Relaxed surfaces of HgTe2 (P3221)

Miller indices refer to the conventional cell with roughly a = 4.5 Å, c = 15.8 Å. A slab's termination, or an adsorbate's site, needn't be the most stable one. Unless it was free, the lattice is the bulk crystal's, which may come from another functional.

A (10-10) slab (9 Hg and 18 Te atoms), relaxed in r2SCAN+rVV10:
27
Lattice="4.571 0 0 0 15.9984 0 0 0 26.5925" pbc="T T F"
Te 2.6 3.879 7.059
Te 4.085 1.755 7.9
Te 0.267 12.438 8.381
Hg 2.247 0.184 9.089
Hg 2.474 5.243 9.352
Hg 2.209 10.893 9.492
Te 0.37 14.523 10.171
Te 4.002 9.067 10.421
Te 0.202 3.684 11.13
Te 2.439 6.996 11.419
Te 1.753 1.603 12.063
Te 2.543 12.312 12.364
Hg 4.479 0.027 13.289
Hg 0.084 5.333 13.296
Hg 4.479 10.639 13.303
Te 2.543 14.352 14.228
Te 1.753 9.063 14.529
Te 2.439 3.669 15.174
Te 0.202 6.981 15.462
Te 4.002 1.599 16.171
Te 0.37 12.141 16.421
Hg 2.209 15.771 17.1
Hg 2.474 5.422 17.24
Hg 2.247 10.482 17.504
Te 0.267 14.226 18.212
Te 4.085 8.911 18.693
Te 2.6 6.787 19.533

A (0001) slab (6 Hg and 12 Te atoms), relaxed in r2SCAN+rVV10 with the first 8 atoms held:
18
Lattice="4.571 0 0 0 7.9173 0 0 0 30.2584" pbc="T T F"
Hg 4.528 0.075 12.463
Hg 2.242 4.034 12.463
Te 1.799 1.299 14.087
Te 4.085 5.257 14.087
Te 0.225 2.208 16.171
Te 2.511 6.166 16.171
Hg 0.087 0 17.796
Hg 2.372 3.959 17.796
Hg 2.231 2.43 8.24
Te 3.662 0.174 8.325
Te 0.517 4.486 8.542
Te 2.736 6.986 10.653
Te 0.25 3.032 10.885
Te 2.386 1.774 19.428
Te 0.261 5.694 19.421
Te 1.783 6.477 21.587
Te 3.252 2.856 21.833
Hg 0.298 0.746 21.919

A (11-22) slab (15 Hg and 30 Te atoms), relaxed in r2SCAN+rVV10 with the first 18 atoms held:
45
Lattice="7.9173 0 0 0 16.6386 0 0 0 26.0291" pbc="T T F"
Hg 3.883 14.767 10.981
Te 2.208 7.376 11.525
Te 0.909 16.245 11.72
Hg 0 8.976 11.839
Te 7.008 1.61 12.292
Te 2.66 12.699 12.306
Hg 4.034 3.256 12.446
Te 5.71 10.499 12.418
Te 1.299 4.939 12.466
Hg 7.842 14.139 13.178
Te 6.166 6.748 13.723
Te 4.868 15.617 13.917
Hg 3.959 8.348 14.036
Te 3.05 0.983 14.49
Te 6.619 12.071 14.504
Hg 0.075 2.628 14.643
Te 1.751 9.871 14.615
Te 5.257 4.311 14.664
Te 2.135 8.587 7.02
Te 0.927 0.851 7.231
Te 1.001 6.011 7.304
Hg 0.032 10.09 7.74
Te 7.199 2.934 7.853
Te 5.811 11.73 7.95
Hg 3.114 5.253 8.737
Hg 7.703 15.611 8.778
Te 6.163 7.906 9.285
Te 4.766 0.133 9.387
Hg 4.001 9.519 9.669
Te 6.702 13.367 9.986
Te 3.084 2.208 10.082
Hg 0.253 3.784 10.231
Te 1.846 11.113 10.168
Te 5.318 5.442 10.255
Hg 3.81 13.433 15.185
Te 2.172 6.146 16.042
Hg 5.181 1.153 16.176
Hg 7.902 7.691 16.369
Te 0.721 15.089 16.365
Te 2.565 11.512 16.646
Te 1.281 3.666 16.821
Te 5.719 9.193 16.88
Hg 7.564 12.864 17.488
Te 7.402 0.61 17.581
Te 6.411 10.907 18.89

A (11-20) slab (15 Hg and 30 Te atoms), relaxed in r2SCAN+rVV10 with the first 18 atoms held:
45
Lattice="7.9173 0 0 0 15.9984 0 0 0 27.2258" pbc="T T F"
Hg 3.883 0 11.396
Hg 4.034 5.333 11.396
Hg 3.959 10.666 11.527
Te 0.909 1.624 11.701
Te 7.008 3.709 11.701
Te 6.166 9.041 11.665
Te 1.751 12.29 11.665
Te 5.257 6.957 13.239
Te 2.66 14.374 13.239
Hg 7.842 0 13.682
Hg 0.075 5.333 13.682
Hg 0 10.666 13.812
Te 4.868 1.624 13.987
Te 3.05 3.709 13.987
Te 2.208 9.041 13.95
Te 5.71 12.29 13.95
Te 1.299 6.957 15.525
Te 6.619 14.374 15.525
Te 0.825 1.598 7.068
Te 7.093 3.735 7.068
Hg 7.637 0.232 9.099
Hg 0.28 5.101 9.099
Te 4.718 1.523 9.315
Te 3.199 3.809 9.315
Te 2.143 9.029 9.301
Te 5.774 12.303 9.301
Hg 0 10.666 9.499
Te 1.248 6.948 10.879
Te 6.669 14.383 10.879
Hg 4.075 5.443 15.846
Hg 3.843 15.888 15.846
Hg 3.959 10.666 16.199
Te 6.126 9.02 16.273
Te 1.791 12.311 16.273
Te 0.945 1.641 16.383
Te 6.972 3.692 16.383
Te 5.197 6.958 17.816
Te 2.72 14.373 17.816
Hg 0.152 5.468 18.121
Hg 7.765 15.863 18.121
Te 2.168 9.066 18.638
Hg 0 10.666 18.597
Te 5.749 12.265 18.638
Te 1.419 6.844 20.032
Te 6.498 14.487 20.032

A (11-23) slab (15 Hg and 30 Te atoms), relaxed in r2SCAN+rVV10 with the first 18 atoms held:
45
Lattice="7.9173 0 0 3.9586 17.4058 0 0 0 24.9309" pbc="T T F"
Hg 7.993 1.317 10.445
Hg 7.842 12.921 10.445
Hg 3.959 7.068 10.565
Te 5.257 2.985 10.678
Te 9.668 8.506 11.331
Te 4.868 14.294 11.365
Te 6.619 10.702 11.499
Te 2.208 4.62 12.153
Te 10.967 16.21 12.186
Hg 4.034 0.417 12.546
Hg 3.883 12.021 12.546
Hg 7.917 6.168 12.665
Te 1.299 2.084 12.778
Te 5.71 7.606 13.432
Te 8.826 13.394 13.465
Te 2.66 9.802 13.599
Te 6.166 3.72 14.253
Te 7.008 15.31 14.286
Te 4.82 16.108 7.169
Te 10.035 9.989 7.291
Te 7.08 0.635 7.992
Te 0.892 3.879 7.964
Te 1.981 6.497 7.982
Hg 3.629 13.998 8.356
Hg 7.934 8.292 8.596
Hg 3.052 2.909 9.143
Te 5.573 9.507 9.205
Te 8.695 15.166 9.185
Te 10.54 11.669 9.362
Te 6.169 5.55 10.02
Te 6.989 17.139 10.085
Hg 7.757 11.07 14.443
Hg 4.132 17.098 14.535
Hg 3.859 5.181 14.796
Te 5.275 1.132 14.902
Te 1.744 6.776 15.556
Te 6.53 8.966 15.674
Te 4.702 12.589 15.874
Hg 9.193 15.307 15.931
Hg 8.251 4.089 16.002
Hg 3.605 10.231 16.642
Te 2.461 2.688 16.771
Te 1.331 0.16 16.941
Te 3.465 14.58 17.321
Te 2.45 8.115 17.84

A (13-43) slab (30 Hg and 60 Te atoms), relaxed in r2SCAN+rVV10 with the first 40 atoms held:
90
Lattice="16.6386 0 0 -3.1395 16.1794 0 0 0 27.4812" pbc="T T F"
Te 1.816 15.521 11.432
Te 13.206 2.85 11.465
Te 7.873 2.057 11.748
Te 13.131 14.659 11.698
Hg -0.024 5.868 12.119
Te 8.622 9.907 12.244
Hg 4.512 11.121 12.16
Hg 12.151 0.445 12.262
Te 0.244 13.437 12.346
Te 4.327 3.74 12.507
Te 12.578 7.248 12.54
Te 15.643 2.878 12.773
Te 7.245 6.455 12.824
Hg -0.652 10.266 13.195
Hg 3.884 15.519 13.235
Hg 11.523 4.843 13.338
Te 7.994 14.306 13.32
Te 2.756 1.656 13.421
Te 3.699 8.138 13.582
Te 11.95 11.646 13.616
Te 15.015 7.276 13.848
Te 6.618 10.853 13.899
Hg 6.395 3.738 14.311
Hg -1.28 14.665 14.27
Te 10.505 2.524 14.395
Hg 10.895 9.241 14.413
Te 2.128 6.054 14.496
Te 3.072 12.536 14.658
Te 11.323 16.044 14.691
Te -2.251 11.674 14.924
Te 5.99 15.251 14.974
Hg 1.232 2.883 15.345
Hg 5.767 8.136 15.386
Te 9.878 6.923 15.47
Hg 10.267 13.64 15.488
Te 1.5 10.452 15.572
Te 5.583 0.755 15.733
Te 13.834 4.263 15.767
Te 8.501 3.47 16.05
Te -2.879 16.072 15.999
Te 1.248 13.974 7.044
Te 12.766 1.389 7.086
Te 15.459 1.074 7.858
Te -0.479 12.116 8.004
Te 3.811 2.333 8.176
Te 12.056 5.855 8.15
Hg 8.505 15.422 8.268
Hg -0.679 3.566 8.716
Te 7.371 13.048 8.917
Te 2.085 0.378 9.009
Hg 3.097 13.916 8.986
Hg 11.252 3.419 9.07
Te 3.176 6.65 9.224
Te 11.262 10.187 9.202
Te 14.494 5.836 9.479
Hg -1.362 8.534 9.703
Hg -1.861 13.475 9.869
Te 9.855 1.248 9.95
Hg 5.671 2.18 10.128
Hg 10.405 7.825 10.241
Te 2.604 10.985 10.226
Te 1.617 4.619 10.26
Te 10.74 14.554 10.332
Te 13.585 10.472 10.606
Te 5.334 13.922 10.559
Hg 0.66 1.416 11.12
Te 9.198 5.545 11.079
Hg 5.048 6.553 11.188
Hg 9.617 12.226 11.216
Te 0.98 9.019 11.323
Hg 5.257 12.434 16.308
Hg 0.38 7.087 16.35
Hg 0.608 12.918 16.502
Te 9.25 11.36 16.564
Hg 12.72 1.927 16.663
Te 4.833 5.029 16.857
Te 13.193 8.612 16.973
Te -0.367 4.21 17.092
Te 7.855 7.829 17.109
Te 0.499 15.558 17.184
Hg 7.74 0.662 17.407
Te 8.584 15.788 17.665
Te 3.069 3.149 17.791
Hg 12.161 6.243 17.799
Te -0.925 8.768 18.012
Te 7.183 12.14 18.154
Hg 7 4.906 18.49
Te 11.039 3.982 18.766
Te 9.662 0.393 19.257
Te 8.949 4.78 20.326

A (13-43) slab (45 Hg and 90 Te atoms), relaxed in r2SCAN+rVV10 with the first 40 atoms held:
135
Lattice="16.6386 0 0 -3.1395 16.1794 0 0 0 32.8581" pbc="T T F"
Hg 6.395 3.738 14.311
Hg -1.28 14.665 14.27
Te 10.505 2.524 14.395
Hg 10.895 9.241 14.413
Te 2.128 6.054 14.496
Te 3.072 12.536 14.658
Te 11.323 16.044 14.691
Te -2.251 11.674 14.924
Te 5.99 15.251 14.974
Hg 1.232 2.883 15.345
Hg 5.767 8.136 15.386
Te 9.878 6.923 15.47
Hg 10.267 13.64 15.488
Te 1.5 10.452 15.572
Te 5.583 0.755 15.733
Te 13.834 4.263 15.767
Te 8.501 3.47 16.05
Te -2.879 16.072 15.999
Hg 0.604 7.281 16.421
Te 9.25 11.321 16.546
Hg 5.14 12.534 16.462
Hg 12.779 1.858 16.564
Te 0.872 14.851 16.647
Te 4.955 5.153 16.808
Te 13.206 8.661 16.842
Te -0.368 4.291 17.075
Te 7.873 7.868 17.125
Hg 7.651 0.753 17.537
Hg -0.024 11.68 17.496
Hg 12.151 6.257 17.639
Te 8.622 15.719 17.621
Te 3.384 3.069 17.723
Te 4.327 9.552 17.884
Te 12.578 13.059 17.917
Te -0.996 8.689 18.15
Te 7.245 12.266 18.2
Hg 7.023 5.151 18.612
Hg -0.652 16.078 18.571
Te 11.133 3.938 18.696
Hg 11.523 10.655 18.715
Te 1.237 13.942 7.01
Te 12.821 1.44 7.083
Te 15.51 1.117 7.862
Te -0.487 12.09 7.994
Te 3.813 2.314 8.099
Te 12.123 5.891 8.126
Hg 8.572 15.464 8.256
Hg -0.653 3.618 8.705
Te 7.419 13.101 8.898
Hg 3.129 13.884 8.906
Te 2.123 0.359 8.993
Hg 11.316 3.475 9.077
Te 3.137 6.646 9.161
Te 11.276 10.224 9.172
Te 14.54 5.885 9.487
Hg -1.33 8.597 9.705
Hg -1.788 13.452 9.914
Te 9.923 1.307 9.968
Hg 5.688 2.169 10.014
Hg 10.427 7.856 10.198
Te 2.606 10.979 10.203
Te 1.64 4.613 10.262
Te 10.82 14.601 10.336
Te 5.342 13.961 10.497
Te 13.574 10.489 10.621
Te 9.218 5.575 11.015
Hg 0.709 1.422 11.091
Hg 4.987 6.591 11.133
Hg 9.649 12.283 11.19
Te 1.006 9.009 11.324
Te 1.866 15.46 11.423
Te 13.284 2.82 11.485
Te 7.86 2.159 11.643
Te 13.23 14.714 11.717
Te 8.572 9.97 12.141
Hg 12.192 0.418 12.232
Hg 0.022 5.852 12.164
Hg 4.476 11.125 12.158
Te 0.27 13.42 12.364
Te 4.357 3.667 12.504
Te 12.579 7.236 12.554
Te 7.215 6.51 12.692
Te 15.739 2.887 12.786
Hg -0.59 10.282 13.215
Hg 11.517 4.837 13.346
Te 7.976 14.319 13.28
Hg 3.859 15.527 13.296
Te 2.775 1.619 13.459
Te 3.714 8.118 13.581
Te 11.94 11.655 13.632
Te 6.597 10.9 13.846
Te 15.026 7.304 13.852
Te 2.721 7.473 18.762
Te 15.065 1.282 19.016
Te 3.646 13.924 19.063
Te 9.759 0.461 19.242
Te -1.631 13.092 19.209
Hg 1.751 4.28 19.551
Te 10.486 8.332 19.695
Te 2.12 11.738 19.849
Hg 6.227 9.481 19.855
Hg 10.909 15.09 19.898
Te 6.246 2.011 20.021
Te 14.476 5.634 20.154
Te 0.867 1.285 20.281
Te 9.143 4.907 20.322
Hg 5.831 13.815 20.68
Te 9.844 12.773 20.866
Hg 13.341 3.319 21.034
Hg 1.489 8.58 20.969
Te 5.539 6.501 21.174
Te 13.774 9.954 21.156
Te 4.352 0.111 21.301
Te 0.315 5.618 21.417
Te 8.496 9.258 21.358
Hg 8.381 2.034 21.697
Hg 0.311 12.577 21.746
Te 12.361 1.005 22.029
Hg 3.802 2.681 21.953
Hg 12.644 7.642 22.055
Te 4.83 10.859 22.3
Te 13.238 14.445 22.291
Te -0.449 9.86 22.521
Te 7.831 13.654 22.5
Te 3.596 5.246 22.692
Hg 7.711 6.493 22.817
Te 11.658 5.366 23.117
Hg 12.212 12.057 23.115
Te -0.799 14.595 23.209
Te 3.144 8.956 23.339
Te 10.267 1.791 23.584
Hg 7.058 10.715 23.855
Te 11.085 9.816 24.128
Te 9.611 6.242 24.685
Te 9.002 10.612 25.692

A (01-12) slab (9 Hg and 18 Te atoms), relaxed in r2SCAN+rVV10 with the first 15 atoms held:
27
Lattice="4.571 0 0 0 17.8502 0 0 0 29.1565" pbc="T T F"
Te 4.085 2.636 11.511
Te 2.511 8.97 12.288
Hg 4.528 13.104 12.28
Hg 2.242 1.722 13.328
Te 0.225 5.856 13.32
Te 1.799 12.191 14.097
Te 0.261 15.879 14.226
Hg 0.087 8.291 14.578
Te 0.261 0.703 14.931
Te 1.799 4.391 15.059
Te 0.225 10.726 15.836
Hg 2.242 14.86 15.828
Hg 4.528 3.478 16.876
Te 2.511 7.612 16.868
Te 4.085 13.947 17.645
Te 4.048 11.303 8.072
Hg 1.644 12.689 9.159
Te 2.654 4.17 9.766
Te 4.557 10.027 10.576
Te 2.531 14.446 11.006
Hg 2.482 6.435 11.192
Hg 2.482 10.148 17.965
Te 2.531 2.136 18.15
Te 4.557 6.556 18.581
Te 2.654 12.413 19.39
Hg 1.644 3.893 19.998
Te 4.048 5.28 21.085

A (01-12) slab (15 Hg and 30 Te atoms), relaxed in r2SCAN+rVV10 with the first 15 atoms held:
45
Lattice="4.571 0 0 0 17.8502 0 0 0 36.2525" pbc="T T F"
Te 1.799 4.391 15.059
Te 0.225 10.726 15.836
Hg 2.242 14.86 15.828
Hg 4.528 3.478 16.876
Te 2.511 7.612 16.868
Te 4.085 13.947 17.645
Te 2.547 17.635 17.774
Hg 2.372 10.047 18.126
Te 2.547 2.459 18.479
Te 4.085 6.147 18.607
Te 2.511 12.482 19.384
Hg 4.528 16.616 19.376
Hg 2.242 5.234 20.424
Te 0.225 9.368 20.416
Te 1.799 15.703 21.193
Te 3.976 11.282 7.96
Hg 1.611 12.656 9.04
Te 2.553 4.14 9.677
Te 0.198 9.916 10.344
Te 2.421 14.451 10.892
Hg 2.539 6.394 11.109
Te 4.012 2.604 11.395
Te 2.791 8.942 12.078
Hg 4.421 13.137 12.181
Hg 2.163 1.718 13.156
Te 0.285 5.881 13.331
Te 1.67 12.19 13.994
Te 0.271 15.914 14.25
Hg 0.218 8.262 14.671
Te 0.268 0.751 14.869
Te 0.268 1.492 21.383
Hg 0.218 11.832 21.581
Te 0.271 4.18 22.002
Te 1.67 7.904 22.258
Te 0.285 14.213 22.921
Hg 2.163 0.525 23.096
Hg 4.421 6.957 24.072
Te 2.791 11.152 24.175
Te 4.012 17.49 24.857
Hg 2.539 13.7 25.143
Te 2.421 5.643 25.36
Te 0.198 10.178 25.909
Te 2.553 15.954 26.575
Hg 1.611 7.438 27.212
Te 3.976 8.812 28.293

A (01-13) slab (12 Hg and 24 Te atoms), relaxed in r2SCAN+rVV10 with the first 13 atoms held:
36
Lattice="4.571 0 0 -2.2855 19.9245 0 0 0 26.6614" pbc="T T F"
Te 2.511 4.021 11.202
Hg 2.242 19.88 11.946
Hg 2.372 6.641 12.007
Hg -0.043 13.328 12.067
Te 2.511 9.262 12.811
Te 4.085 2.89 13.174
Te 0.261 16.405 13.487
Te 0.261 19.162 13.704
Te 1.799 12.753 14.017
Te 0.225 6.381 14.381
Hg 2.242 2.315 15.125
Hg 0.087 9.001 15.185
Hg 2.242 15.687 15.246
Te 1.367 14.42 6.781
Te 0.339 11.925 7.189
Te 1.789 7.978 7.611
Te 0.235 1.652 7.992
Hg -0.08 15.886 8.477
Hg 2.11 10.607 8.822
Hg 0.285 4.169 8.942
Te 0.318 6.818 9.575
Te 1.719 0.421 9.924
Te -1.835 16.829 10.306
Te 2.455 14.034 10.419
Te -0.526 10.456 10.816
Te 0.271 11.597 16.039
Te 1.808 5.308 16.424
Te -2.117 19.03 16.786
Te 0.401 1.871 17.091
Te -0.441 14.974 17.212
Hg 0.171 17.707 17.619
Te 2.238 8.889 17.825
Hg 2.447 11.534 18.332
Hg 0.211 6.186 18.389
Te 2.689 14.01 19.357
Te 3.095 7.429 20.03

A (01-13) slab (12 Hg and 24 Te atoms), relaxed in r2SCAN+rVV10 with the first 13 atoms held:
36
Lattice="4.571 0 0 -2.2855 19.9245 0 0 0 26.6614" pbc="T T F"
Te 2.511 4.021 11.202
Hg 2.242 19.88 11.946
Hg 2.372 6.641 12.007
Hg -0.043 13.328 12.067
Te 2.511 9.262 12.811
Te 4.085 2.89 13.174
Te 0.261 16.405 13.487
Te 0.261 19.162 13.704
Te 1.799 12.753 14.017
Te 0.225 6.381 14.381
Hg 2.242 2.315 15.125
Hg 0.087 9.001 15.185
Hg 2.242 15.687 15.246
Te 1.336 14.44 6.784
Te 0.36 11.92 7.182
Te 1.758 8.001 7.594
Te 0.233 1.697 7.994
Hg -0.109 15.888 8.495
Hg 2.149 10.621 8.808
Hg 0.292 4.215 8.95
Te 0.307 6.865 9.586
Te 1.704 0.443 9.913
Te -1.861 16.83 10.329
Te 2.461 14.022 10.422
Te -0.519 10.442 10.819
Te 0.274 11.599 16.041
Te 1.786 5.303 16.432
Te -2.041 19.005 16.812
Te 0.398 1.867 17.081
Te -0.464 14.936 17.216
Hg 0.262 17.643 17.567
Te 2.231 8.874 17.815
Hg 2.439 11.512 18.348
Hg 0.195 6.177 18.405
Te 2.678 13.986 19.374
Te 3.053 7.404 20.032

A (22-43) slab (30 Hg and 60 Te atoms), relaxed in r2SCAN+rVV10 with the first 37 atoms held:
90
Lattice="7.9173 0 0 3.9586 32.7231 0 0 0 27.3747" pbc="T T F"
Te 0.909 0.097 11.6
Te 5.71 11.012 11.564
Te 7.008 2.135 12.036
Te 1.299 5.468 11.986
Te 6.166 23.958 12.001
Hg 4.034 3.787 12.079
Hg 7.842 14.695 12.079
Hg 3.959 25.575 12.206
Te 6.619 29.321 12.423
Te 4.868 16.219 12.717
Te 9.668 27.134 12.682
Te 6.166 7.357 13.118
Te 5.257 21.59 13.104
Te 3.05 18.257 13.154
Hg 7.993 19.909 13.196
Hg 3.883 30.817 13.196
Hg 3.959 8.974 13.324
Te 6.619 12.72 13.54
Te 1.751 10.533 13.799
Te 8.826 32.341 13.834
Te 5.257 4.989 14.221
Te 10.125 23.479 14.236
Te 3.05 1.656 14.271
Hg 7.993 3.308 14.314
Hg 3.883 14.216 14.314
Hg 7.917 25.096 14.441
Te 10.577 28.842 14.658
Te 5.71 26.655 14.916
Te 8.826 15.74 14.952
Te 9.216 21.111 15.338
Te 2.208 6.878 15.353
Te 7.008 17.778 15.388
Hg 4.034 19.43 15.431
Hg 7.842 30.338 15.431
Hg 7.917 8.495 15.558
Te 2.66 12.241 15.775
Te 5.71 10.054 16.034
Te 0.816 1.104 7.111
Te 6.094 24.878 7.455
Te 6.998 3.148 7.616
Te 4.953 22.318 7.915
Hg 3.983 26.421 8.034
Te 4.872 17.182 8.143
Te 9.764 28.062 8.143
Te 3.245 19.312 8.622
Te 6.088 8.219 8.701
Hg 11.599 31.964 8.68
Hg 3.983 9.847 9.159
Te 1.829 11.502 9.223
Te 4.732 0.575 9.325
Hg 7.075 21.648 9.377
Te 5.075 5.793 9.523
Te 10.115 24.35 9.746
Te 3.014 2.654 9.818
Hg 3.709 15.424 9.815
Hg 7.873 4.383 9.853
Hg 7.953 25.986 10.007
Te 10.622 29.828 10.081
Te 8.689 16.595 10.339
Te 5.81 27.631 10.375
Te 2.202 7.809 10.853
Te 7.023 18.719 10.906
Te 9.275 21.955 10.882
Hg 7.739 31.293 10.862
Hg 4.189 20.293 10.96
Hg 7.85 9.349 11.055
Te 2.709 13.258 11.153
Te 6.448 0.882 16.067
Te 4.656 31.939 16.27
Hg 3.928 3.15 16.42
Hg 7.755 13.649 16.363
Te 1.27 4.535 16.47
Te 6.171 22.998 16.596
Hg 3.973 24.528 16.816
Te 6.585 28.377 16.866
Hg 9.14 18.045 17.061
Te 9.719 26.069 17.232
Te 4.694 15.388 17.437
Te 5.273 20.579 17.535
Hg 3.691 29.732 17.574
Te 6.17 6.4 17.743
Hg 3.955 7.947 17.961
Te 6.561 11.815 17.969
Hg 8.566 31.245 18.212
Te 1.785 9.505 18.356
Te 5.514 3.85 18.496
Te 3.416 17.579 18.532
Hg 3.658 13.207 18.684
Te 10.496 27.861 19.139
Te 2.514 11.346 20.229

A (01-13) slab (24 Hg and 48 Te atoms), relaxed in r2SCAN+rVV10 with the first 26 atoms held:
72
Lattice="4.571 0 0 0 39.849 0 0 0 27.0953" pbc="T T F"
Te 1.799 5.249 11.537
Te 4.085 25.174 11.537
Te 2.547 18.764 11.85
Te 0.261 38.689 11.85
Te 0.261 1.597 12.067
Te 2.547 21.522 12.067
Te 4.085 15.112 12.38
Te 1.799 35.037 12.38
Te 2.511 8.741 12.743
Te 0.225 28.665 12.743
Hg 4.528 4.674 13.487
Hg 2.372 11.361 13.548
Hg 2.242 24.599 13.487
Hg 0.087 31.285 13.548
Hg 4.528 18.047 13.608
Hg 2.242 37.971 13.608
Te 2.511 13.981 14.352
Te 0.225 33.905 14.352
Te 4.085 7.609 14.715
Te 1.799 27.533 14.715
Te 2.547 1.2 15.028
Te 0.261 21.124 15.028
Te 2.547 3.957 15.246
Te 0.261 23.881 15.246
Te 1.799 17.472 15.559
Te 4.085 37.396 15.559
Hg 2.706 7.042 7.171
Te 3.284 2.734 7.93
Te 0.955 22.603 7.922
Te 2.57 10.007 8.026
Hg 3.067 20.84 8.144
Te 0.152 29.911 8.1
Hg 0.804 0.954 8.159
Te 0.575 18.97 8.379
Te 2.876 38.938 8.385
Te 0.28 16.221 8.597
Te 2.564 36.188 8.609
Te 1.998 12.429 9.289
Te 4.186 32.282 9.289
Te 0.202 6.201 9.476
Te 2.521 26.113 9.484
Hg 0.084 8.959 9.721
Hg 2.128 28.818 9.839
Hg 2.246 15.843 10.472
Hg 4.54 35.807 10.476
Hg 2.481 2.479 10.581
Hg 0.199 22.39 10.585
Te 0.379 11.408 11.254
Te 2.594 31.277 11.317
Te 0.309 11.368 15.778
Te 2.665 31.237 15.842
Hg 0.196 0.318 16.514
Hg 2.485 20.256 16.511
Hg 2.254 6.839 16.619
Hg 4.532 26.802 16.623
Hg 4.413 13.827 17.256
Hg 2.37 33.686 17.375
Te 0.235 16.533 17.611
Te 2.487 36.445 17.619
Te 1.901 10.363 17.806
Te 4.284 30.216 17.806
Te 0.278 6.458 18.487
Te 2.565 26.424 18.498
Te 0.591 3.707 18.71
Te 2.86 23.676 18.716
Hg 3.09 1.843 18.936
Te 2.438 12.735 18.995
Hg 0.782 21.806 18.951
Te 0.285 32.639 19.069
Te 0.998 0.063 19.165
Te 3.241 20.043 19.173
Hg 0.421 35.604 19.924

A (01-13) slab (24 Hg and 48 Te atoms), relaxed in r2SCAN+rVV10 with the first 26 atoms held:
72
Lattice="4.571 0 0 0 39.849 0 0 0 27.0953" pbc="T T F"
Te 1.799 5.249 11.537
Te 4.085 25.174 11.537
Te 2.547 18.764 11.85
Te 0.261 38.689 11.85
Te 0.261 1.597 12.067
Te 2.547 21.522 12.067
Te 4.085 15.112 12.38
Te 1.799 35.037 12.38
Te 2.511 8.741 12.743
Te 0.225 28.665 12.743
Hg 4.528 4.674 13.487
Hg 2.372 11.361 13.548
Hg 2.242 24.599 13.487
Hg 0.087 31.285 13.548
Hg 4.528 18.047 13.608
Hg 2.242 37.971 13.608
Te 2.511 13.981 14.352
Te 0.225 33.905 14.352
Te 4.085 7.609 14.715
Te 1.799 27.533 14.715
Te 2.547 1.2 15.028
Te 0.261 21.124 15.028
Te 2.547 3.957 15.246
Te 0.261 23.881 15.246
Te 1.799 17.472 15.559
Te 4.085 37.396 15.559
Hg 2.659 7.026 7.205
Te 3.327 2.718 7.927
Te 1.061 22.594 7.927
Te 2.588 9.981 8.032
Hg 0.814 0.915 8.157
Hg 3.108 20.788 8.161
Te 0.136 29.924 8.161
Te 0.592 18.943 8.347
Te 2.87 38.911 8.393
Te 0.232 16.197 8.626
Te 2.516 36.164 8.638
Te 3.96 32.319 9.131
Te 2.122 12.393 9.388
Te 0.205 6.174 9.466
Te 2.541 26.17 9.49
Hg 0.134 8.935 9.686
Hg 2.129 28.838 10.023
Hg 2.254 15.86 10.454
Hg 0.182 22.361 10.541
Hg 4.532 35.776 10.469
Hg 2.478 2.463 10.56
Te 0.376 11.414 11.244
Te 2.567 31.33 11.32
Te 0.281 11.316 15.775
Te 2.662 31.231 15.851
Hg 0.192 0.334 16.536
Hg 2.246 6.869 16.626
Hg 2.468 20.285 16.554
Hg 4.539 26.786 16.641
Hg 4.414 13.808 17.073
Hg 2.42 33.711 17.409
Te 0.255 16.475 17.605
Te 2.491 36.472 17.629
Te 4.408 30.253 17.707
Te 1.675 10.327 17.964
Te 0.231 6.482 18.457
Te 2.517 26.449 18.47
Te 0.584 3.734 18.702
Te 2.878 23.703 18.748
Hg 3.099 1.882 18.938
Te 2.421 12.722 18.934
Hg 0.822 21.858 18.935
Te 0.303 32.664 19.064
Te 1.041 0.079 19.168
Te 3.346 20.052 19.168
Hg 0.374 35.62 19.891

A (21-33) slab (24 Hg and 48 Te atoms), relaxed in r2SCAN+rVV10 with the first 27 atoms held:
72
Lattice="12.0939 0 0 0.8638 16.6161 0 0 0 26.8383" pbc="T T F"
Hg 12.028 15.419 11.424
Hg 3.538 4.334 11.452
Te 8.186 0.438 11.61
Hg 7.758 9.842 11.561
Te 9.9 8.129 11.655
Te 5.564 11.482 11.729
Te 6.401 2.537 11.842
Te 8.71 5.751 12.415
Te 10.479 13.429 12.505
Hg 11.312 3.93 12.892
Hg 7.709 15.015 12.865
Hg 3.439 9.438 13.002
Te 3.867 0.033 13.051
Te 5.581 7.724 13.095
Te 1.245 11.078 13.17
Te 2.082 2.133 13.283
Te 4.391 5.346 13.855
Te 6.159 13.025 13.946
Hg 6.993 3.525 14.333
Hg 3.39 14.611 14.306
Hg 11.214 9.033 14.443
Te 1.261 7.32 14.536
Te 12.505 16.245 14.491
Te 9.02 10.673 14.61
Te 9.856 1.729 14.723
Te 12.165 4.942 15.296
Te 1.84 12.62 15.387
Te 8.835 1.486 7.042
Te 9.574 6.97 7.159
Te 10.751 9.485 7.161
Te 7.687 3.953 7.401
Te 6.503 12.748 7.388
Hg 8.587 11.042 7.554
Hg 4.976 4.589 7.98
Te 4.403 0.99 8.488
Te 6.38 8.919 8.626
Hg 8.28 16.514 8.685
Hg 4.367 10.751 8.835
Te 2.121 12.286 8.788
Te 2.78 3.182 8.98
Hg 11.196 6.08 9.085
Te 7.05 14.268 9.638
Te 5.346 6.66 9.796
Te 0.277 0.748 9.981
Hg 7.93 4.588 10.083
Te 2.143 8.49 10.145
Hg 12.123 10.208 10.167
Hg 4.151 15.84 10.208
Te 9.966 11.884 10.259
Te 10.745 2.94 10.38
Te 0.958 6.125 11.029
Te 2.642 13.744 11.065
Hg 11.112 14.133 15.563
Hg 2.967 3.075 15.686
Te 8.112 15.939 15.905
Te 9.089 6.916 16.014
Hg 6.926 8.53 16.007
Te 4.825 10.294 16.031
Te 5.673 1.543 16.411
Te 7.958 4.504 16.647
Hg 11.712 1.865 16.715
Te 9.598 12.224 16.788
Hg 6.753 13.834 16.941
Te 4.71 6.542 17.43
Hg 2.626 8.263 17.4
Te 12.55 9.869 17.542
Te 3.754 15.66 17.47
Te 3.501 4.162 18.091
Te 5.27 11.924 18.187
Hg 2.383 13.492 18.397
Te 1.519 1.221 18.489
Te 0.842 11.641 19.583
